Relaxed structures from a DFT study of an O vacancy near the interface of amorphous HfO2 on amorphous InGaZnO4

They can include metastable forms and reference structures, such as a clean host or a free molecule. Learned potentials proposed many of the starting structures, and made any amorphous part.

A periodic cell (Ga40Hf80In40O319Zn40), relaxed in HSE06:
519
Lattice="11 11 0 -11 11 0 0 0 26.3517" pbc="T T T"
O -4.948 8.421 0.11
O 6.07 8.411 0.125
O -3.104 12.074 0.058
O 7.92 12.073 0.069
In 1.722 9.32 0.242
In -9.302 9.329 0.271
O 4.363 5.726 0.431
O 4.36 16.735 0.429
O -5.81 11.098 0.48
O 5.203 11.086 0.493
Ga 0.851 4.319 0.713
O -7.579 8.289 0.668
O 3.435 8.28 0.665
Ga 0.859 15.339 0.725
In -1.387 2.072 0.937
O -0.61 5.598 0.872
In -1.439 13.142 0.907
O -0.607 16.625 0.919
Zn -5.765 13.038 1.003
Zn 5.23 13.023 1.011
O 0.195 7.965 1.125
O 0.17 18.981 1.15
O -3.327 9.791 1.512
O 7.702 9.771 1.517
Zn -4.028 7.467 1.566
Zn 6.998 7.502 1.625
O -3.813 5.399 1.674
O -3.804 16.434 1.681
In -6.151 9.564 1.804
In 4.841 9.555 1.813
In -1.295 9.524 1.865
O -10.276 10.291 1.907
O 0.746 10.287 1.859
In -9.107 12.029 1.916
In 1.887 12.032 1.918
O 0.735 2.808 1.978
O 1.838 5.346 1.981
O 0.761 13.834 1.985
O 1.848 16.369 1.986
In -1.304 20.45 1.98
Zn -3.725 11.601 2.064
Zn 7.273 11.575 2.066
Ga -1.998 5.494 2.209
In 3.636 6.6 2.195
O 3.648 13.137 2.213
O -7.357 13.154 2.201
In 3.629 17.61 2.19
O -2.231 7.43 2.309
Ga -2.004 16.526 2.276
O -4.398 13.421 2.38
O 6.595 13.386 2.405
O -2.225 18.443 2.44
Ga 0.651 6.754 2.459
Ga 0.641 17.756 2.479
O -1.761 3.656 2.635
O -1.762 14.676 2.638
O -1.75 11.894 2.674
O 9.247 11.865 2.711
O -5.647 7.74 2.762
O 5.352 7.746 2.784
O -7.788 10.447 2.816
O 3.213 10.435 2.823
Zn 2.964 3.784 2.903
Zn 2.965 14.776 2.891
Zn -4.787 15.227 2.918
Zn 6.201 15.196 2.904
O 1.986 7.815 3.108
O 1.975 18.827 3.128
O -5.138 10.83 3.393
O 5.879 10.796 3.414
O 4.509 4.897 3.466
O 4.518 15.888 3.465
O -0.536 5.918 3.626
Ga -9.344 9.622 3.582
Ga 1.644 9.608 3.567
Zn -6.738 11.937 3.694
Zn 4.265 11.91 3.708
O -0.508 16.904 3.675
In 0.101 3.838 3.789
Zn -2.833 13.448 3.844
Zn 8.159 13.431 3.842
In 0.111 14.826 3.794
O -0.721 9.282 3.923
O -0.699 20.24 4.042
O -9.776 11.608 4.125
O 1.217 11.597 4.096
O -3.336 5.957 4.532
In -1.895 7.582 4.512
O -3.367 16.927 4.511
O 1.99 4.002 4.582
In -0.812 11.355 4.596
In 10.198 11.355 4.617
O 2.005 14.989 4.576
In -5.197 7.134 4.708
In 5.798 7.152 4.733
In -1.83 18.492 4.748
Ga -4.167 10.348 4.85
Ga 6.86 10.327 4.873
O 3.698 17.827 4.927
O 3.682 6.837 4.953
O -3.736 8.613 4.983
O -4.22 14.236 5.039
O 6.798 14.245 5.05
O 7.303 8.593 5.058
O -0.787 2.631 5.2
O -2.828 11.624 5.249
O -0.808 13.616 5.178
O 8.186 11.627 5.264
O 2.058 9.427 5.42
O -8.874 9.469 5.43
O -7.243 12.718 5.381
O 3.754 12.677 5.397
In 3.626 15.829 5.542
In 3.622 4.84 5.551
Ga -3.74 4.792 5.899
Ga -3.76 15.779 5.901
Ga -7.981 8.01 6.092
Ga 2.998 8.022 6.128
In 2.015 11.615 6.082
In -8.951 11.668 6.091
Zn -5.551 13.134 6.063
Zn 5.448 13.13 6.06
O -5.365 5.595 6.304
O -5.04 11.055 6.327
O 5.983 11.065 6.337
O -5.378 16.597 6.308
O -1.095 7.489 6.458
O -0.037 10.731 6.495
O -0.04 21.733 6.522
O 4.732 8.478 6.733
O -6.28 8.457 6.761
Zn 0.374 8.783 6.76
Zn 0.536 19.906 6.787
Ga -0.374 3.048 6.946
Ga -0.395 14.056 6.926
Ga -3.266 11.948 7.09
Ga 7.735 11.956 7.099
O 1.716 18.405 7.242
O 0.025 15.79 7.335
O 0.061 4.758 7.435
O -2.676 4.883 7.405
O 1.805 7.425 7.373
O -2.688 15.869 7.389
Ga -1.277 17.191 7.35
Ga -6.138 10.134 7.486
Ga 4.863 10.145 7.48
O 0.997 1.92 7.6
O 3.275 4.506 7.568
Ga -1.248 6.086 7.588
O 0.983 12.931 7.582
O 3.254 15.556 7.557
Zn -5.443 6.948 7.723
Zn 5.536 6.964 7.717
O -7.873 10.73 7.715
O 3.122 10.716 7.702
O -4.534 13.213 7.712
O 6.473 13.23 7.711
O -1.806 2.158 7.777
O -1.815 13.147 7.755
Zn 1.733 5.614 8.094
O -2.549 10.573 8.08
O 8.462 10.577 8.082
Zn 1.661 16.6 8.074
In -0.614 11.379 8.425
In 10.385 11.391 8.459
O -3.824 7.278 8.702
O 7.158 7.306 8.683
O 0.583 9.527 8.836
O 0.611 20.536 8.837
In -3.213 3.456 8.933
In -3.204 14.458 8.911
O -5.259 10.404 9.047
O 5.736 10.42 9.045
Zn 2.008 13.266 9.145
Zn 2.018 2.288 9.166
Ga 4.167 15.552 9.245
O -0.753 17.676 9.219
Ga 4.196 4.541 9.254
O 4.494 6.441 9.256
O -0.767 6.662 9.331
In -3.452 9.188 9.277
In 7.54 9.202 9.279
Ga -8.622 10.029 9.284
Ga 2.358 10.002 9.254
O 4.493 17.446 9.258
Zn -5.503 12.391 9.448
Zn 5.486 12.402 9.447
O 3.913 13.701 9.528
O -7.075 13.693 9.552
O -7.381 8.914 10.02
O 3.616 8.914 10.014
O -4.907 15.487 9.993
O 6.087 15.484 9.993
Ga -0.115 19.295 10.026
O 2.384 5.405 10.109
Ga -0.113 8.322 10.065
O 2.367 16.412 10.079
O -8.864 11.495 10.291
O 2.132 11.48 10.268
O -3.832 12.97 10.286
O 7.163 12.962 10.293
O -0.919 11.899 10.385
O 10.081 11.912 10.411
In 6.318 6.602 10.538
Ga 3.146 7.141 10.541
Ga 3.141 18.14 10.545
O -2.008 3.964 10.612
In -4.692 6.595 10.552
O -1.736 9.006 10.602
O -1.982 14.958 10.573
O -1.722 20.009 10.579
Ga -1.379 16.692 10.686
Ga -1.398 5.691 10.787
O 1.337 2.772 10.945
O 1.336 13.769 10.927
O 1.378 7.899 11.069
O -4.53 8.769 11.089
O 6.47 8.786 11.088
Ga -6.088 9.843 11.112
Ga 4.9 9.852 11.104
O 1.372 18.898 11.053
O -5.981 11.672 11.293
O 5.005 11.682 11.289
In -2.676 11.696 11.373
In 8.315 11.688 11.383
Zn 0.631 11.618 11.548
Ga 1.688 4.423 11.633
O -2.847 6.433 11.618
Zn -10.362 11.63 11.572
In -7.623 12.862 11.572
In 3.356 12.863 11.556
Ga 1.676 15.427 11.609
O -2.816 17.434 11.558
Zn -4.235 14.368 11.688
Zn 6.76 14.367 11.699
O -0.02 5.219 11.905
O -6.477 6.736 11.865
O 4.536 6.742 11.863
O -0.025 16.237 11.863
O 3.459 14.937 12.13
O 3.471 3.93 12.154
In -1.138 14.27 12.448
In -1.146 3.254 12.476
In -2.427 8.456 12.54
In -2.418 19.439 12.513
O 0.286 9.96 12.563
O 0.297 20.967 12.571
O -6.761 9.429 12.796
O 4.241 9.436 12.794
Ga 4.452 5.237 12.884
O -3.067 13.192 12.889
O 7.921 13.181 12.899
Ga 4.438 16.231 12.887
Ga 1.04 19.334 12.943
Ga 1.04 8.332 12.954
O -2.934 10.519 13.003
O 8.093 10.505 13.01
O -4.829 15.536 13.142
O 6.16 15.536 13.147
O -0.236 1.579 13.199
O -0.232 12.585 13.176
O -8.368 12.039 13.317
O 2.631 12.043 13.314
O 1.999 6.711 13.446
O -0.623 7.496 13.352
O 1.997 17.716 13.435
O -0.623 18.504 13.353
Zn -5.469 8.29 13.516
Zn 5.528 8.278 13.499
O 1.151 3.928 13.593
O 1.137 14.935 13.57
Zn -3.26 5.805 13.712
Zn -3.25 16.792 13.695
O -3.771 7.647 13.839
O 7.228 7.625 13.798
O -1.62 4.621 13.989
Zn -0.714 10.741 13.95
Zn 10.268 10.725 13.95
O -1.617 15.623 13.976
Hf 0.217 5.741 14.126
Zn -7.746 10.34 14.143
Zn 3.259 10.347 14.141
Hf 0.21 16.748 14.113
Hf 1.423 2.135 14.467
Hf 1.418 13.144 14.456
Hf -3.578 11.985 14.621
Hf 7.422 11.983 14.634
O 4.253 5.533 14.711
O 1.844 8.87 14.736
O 4.244 16.529 14.712
O 1.843 19.869 14.738
O -5.347 13.272 15.077
O 5.654 13.273 15.086
Hf 2.983 7.159 15.262
O -6.287 8.218 15.339
O 4.719 8.218 15.33
Hf 2.978 18.159 15.259
O -2.034 10.903 15.373
O 8.962 10.898 15.387
Hf -5.34 15.251 15.401
Hf 5.657 15.252 15.404
O -10.334 11.326 15.512
O 0.666 11.331 15.505
O -3.662 5.198 15.662
O -4.907 10.843 15.722
O 6.089 10.843 15.727
O -2.566 13.368 15.715
O 8.438 13.367 15.717
O -3.66 16.198 15.659
O 1.642 5.687 15.819
O -8.128 13.628 15.847
O 2.868 13.629 15.842
O 1.636 16.688 15.807
O 0.097 2.8 15.939
O -0.802 6.021 15.911
O 0.094 13.801 15.93
O -0.804 17.02 15.903
O -7.654 10.752 16.053
O 3.344 10.753 16.053
Hf -1.82 4.282 16.192
Hf -1.82 15.282 16.187
Hf -6.477 12.271 16.526
Hf 4.522 12.272 16.53
Hf -0.997 1.164 16.571
Hf -1 12.166 16.567
Hf -9.687 9.745 16.713
Hf 1.315 9.75 16.713
Hf -5.155 9.049 16.785
Hf 5.842 9.046 16.783
O -3.483 8.051 16.942
O 7.516 8.054 16.934
O 2.404 7.872 17.134
O -0.191 8.268 17.133
O 2.402 18.866 17.133
O -0.193 19.264 17.131
O -5.612 15.292 17.337
O 5.388 15.295 17.341
Hf 0.596 6.418 17.439
Hf 0.595 17.414 17.433
Hf 1.76 3.354 17.482
Hf 1.761 14.353 17.479
O -0.119 15.345 17.647
O -0.119 4.347 17.653
O -0.515 10.613 17.804
O 10.484 10.608 17.809
O -5.901 7.421 17.922
O 5.098 7.419 17.92
O -2.694 4.628 17.956
O -5.153 12.476 18.043
O 5.851 12.478 18.046
O -2.691 15.627 17.954
Hf -1.953 8.759 18.14
Hf -1.956 19.756 18.137
Hf -4.254 6.118 18.166
Hf -4.256 17.112 18.163
O -1.668 1.976 18.296
O -1.663 12.978 18.297
O -7.53 13.288 18.26
O 3.474 13.288 18.258
O -8.741 10.268 18.351
O 2.259 10.271 18.353
O 2.099 5.154 18.549
O -5.897 9.93 18.521
O 5.102 9.931 18.521
O 2.1 16.152 18.541
O -3.039 10.405 18.554
O 7.96 10.402 18.558
O 1.032 1.986 18.662
O 1.037 12.988 18.663
Hf -7.455 8.508 19.016
Hf 3.544 8.51 19.018
O -2.871 7.195 19.212
Hf -5.785 14.216 19.154
Hf 5.221 14.219 19.157
O -2.874 18.19 19.204
Hf -1.172 3.766 19.297
O -0.411 6.148 19.32
Hf -1.17 14.769 19.298
O -0.411 17.139 19.317
Hf -1.32 11.407 19.641
Hf 9.678 11.406 19.64
O -5.162 5.297 19.705
O 1.67 7.779 19.693
Hf -4.686 11.257 19.747
Hf 6.315 11.256 19.747
Hf -8.443 11.845 19.684
Hf 2.562 11.847 19.686
O -5.162 16.292 19.704
O 1.671 18.775 19.689
O -1.01 9.001 19.963
O -1.014 19.979 19.965
O -4.165 13.504 20.172
O 6.838 13.511 20.181
Hf 1.374 5.773 20.369
O -6.446 12.275 20.372
O 4.559 12.276 20.373
Hf 1.378 16.771 20.365
O -2.365 4.766 20.53
O -2.364 15.767 20.533
O -8.003 9.926 20.616
O 3 9.928 20.618
O -10.473 11.171 20.612
O 0.533 11.18 20.615
O -1.284 2.187 20.738
O 0.413 4.042 20.724
O -6.739 7.6 20.661
O 4.262 7.599 20.662
O -1.286 13.191 20.747
O 0.421 15.037 20.719
O -6.825 14.828 20.798
O 4.177 14.829 20.797
Hf -1.744 6.667 20.915
O -2.889 11.168 20.917
O 8.112 11.166 20.92
Hf -1.742 17.674 20.91
Hf 0.801 9.131 21.039
Hf 0.801 20.125 21.035
O -5.007 9.923 21.441
O 5.992 9.922 21.441
O -8.73 13.001 21.387
O 2.28 13.003 21.39
Hf 4.666 5.722 21.597
Hf 4.669 16.723 21.596
Hf -3.471 3.556 21.749
O 0.159 7.032 21.745
Hf -3.481 14.553 21.739
O 0.162 18.025 21.741
Hf 0.379 2.235 21.873
O -3.069 7.825 21.873
Hf 0.387 13.236 21.868
O -3.079 18.824 21.864
O 2.542 5.929 21.98
O 2.544 16.927 21.978
O -4.493 5.217 22.288
Hf -6.81 9.226 22.251
Hf 4.191 9.225 22.255
Hf -6.878 13.329 22.324
Hf 4.131 13.333 22.326
O -4.494 16.215 22.287
Hf -3.093 9.777 22.388
Hf 7.903 9.772 22.386
O 2.085 8.686 22.601
O -0.919 9.561 22.573
O 2.08 19.685 22.601
O -0.922 20.546 22.574
O -6.959 11.226 22.847
O -2.06 5.614 22.853
O 4.049 11.228 22.852
O -4.842 13.431 22.884
O 6.173 13.433 22.899
O -2.051 16.633 22.852
O -5.912 7.39 23.088
O 5.086 7.386 23.087
O -2.252 2.864 23.215
O 4.142 4.283 23.217
O -2.289 13.893 23.236
O 4.147 15.283 23.214
Hf 1.539 6.962 23.444
Hf 1.535 17.959 23.441
O 0.597 0.814 23.454
O 0.414 3.388 23.528
O 0.607 11.821 23.455
O 0.398 14.388 23.526
Hf -3.755 6.731 23.566
Hf -3.752 17.728 23.559
O -2.487 11.116 24.014
O 8.517 11.109 24.015
O -3.753 8.776 24.109
O 7.233 8.77 24.105
Hf -1.308 4.41 24.325
O -7.752 13.103 24.304
O 3.255 13.113 24.304
Hf -1.315 15.419 24.331
Hf -0.598 10.42 24.373
Hf -0.596 21.395 24.374
O -7.027 9.27 24.498
O 3.98 9.271 24.506
O 0.097 6.019 24.581
O -4.879 11.321 24.586
O 6.131 11.32 24.601
Hf -3.682 12.998 24.569
Hf 7.354 12.977 24.559
O 0.099 17.017 24.59
O 2.961 6.351 24.695
O 2.955 17.345 24.69
O -5.114 5.862 24.893
O 0.625 8.633 24.893
Hf -6.874 11.236 24.876
Hf 4.135 11.242 24.878
O -5.105 16.858 24.893
O 0.633 19.625 24.907
Hf 1.197 2.054 24.997
Hf 1.197 13.069 25.002
Hf 3.983 4.363 25.179
O -2.504 6.389 25.244
Hf 3.981 15.361 25.177
O -2.495 17.358 25.245
Hf -6.426 7.43 25.315
Hf 4.588 7.43 25.32
O -2.812 3.645 25.506
O -2.785 14.624 25.563
O -5.455 14.092 25.745
Hf -0.836 7.274 25.849
Hf -3.713 10.032 25.782
Hf 7.3 10.015 25.787
O 5.531 14.097 25.773
O -0.178 0.769 25.929
O -0.295 3.309 25.933
O -1.687 9.25 25.885
O -0.197 11.809 25.923
O -0.28 14.347 25.937
Hf -0.836 18.272 25.856
O -1.7 20.217 25.852
O 2.233 3.693 25.996
O 2.238 14.7 26.003
O -8.615 11.365 26.14
O 2.387 11.371 26.126
Zn -4.193 4.791 26.236
Zn -4.158 15.823 26.243
